Relaxed point defects in Zr12Co15Al32 (P4/mmm)

Each is one defect in a periodic cell, named by the atoms that it adds and removes. Nearby atoms may have rearranged, and its site needn't be the most stable one. Unless it was free, the lattice is the bulk crystal's, which may come from another functional.

One Co vacancy (Al32Co14Zr12), relaxed in PBEsol:
58
Lattice="8.4734 0 0 0 8.4734 0 0 0 11.9426" pbc="T T T"
Co 4.237 0 0
Zr 1.672 1.672 0
Zr 6.801 1.672 0
Co 0 4.237 0
Co 4.237 4.237 0
Zr 1.672 6.801 0
Zr 6.801 6.801 0
Al 4.237 2.239 1.424
Al 2.239 4.237 1.424
Al 6.235 4.237 1.424
Al 4.237 6.235 1.424
Al 2.799 0 1.962
Al 5.675 0 1.962
Al 0 2.799 1.962
Al 0 5.675 1.962
Zr 0 0 2.252
Co 2.12 2.12 2.985
Co 6.353 2.12 2.985
Co 2.12 6.353 2.985
Co 6.353 6.353 2.985
Zr 4.237 4.237 3.72
Al 4.237 1.438 4.008
Al 1.438 4.237 4.008
Al 7.035 4.237 4.008
Al 4.237 7.035 4.008
Al 1.998 0 4.546
Al 6.475 0 4.546
Al 0 1.998 4.546
Al 0 6.475 4.546
Co 0 0 5.971
Co 4.237 0 5.971
Zr 2.566 2.566 5.971
Zr 5.907 2.566 5.971
Co 0 4.237 5.971
Zr 2.566 5.907 5.971
Zr 5.907 5.907 5.971
Al 1.998 0 7.396
Al 6.475 0 7.396
Al 0 1.998 7.396
Al 0 6.475 7.396
Al 4.237 1.438 7.935
Al 1.438 4.237 7.935
Al 7.035 4.237 7.935
Al 4.237 7.035 7.935
Zr 4.237 4.237 8.223
Co 2.12 2.12 8.957
Co 6.353 2.12 8.957
Co 2.12 6.353 8.957
Co 6.353 6.353 8.957
Zr 0 0 9.69
Al 2.799 0 9.98
Al 5.675 0 9.98
Al 0 2.799 9.98
Al 0 5.675 9.98
Al 4.237 2.239 10.519
Al 2.239 4.237 10.519
Al 6.235 4.237 10.519
Al 4.237 6.235 10.519
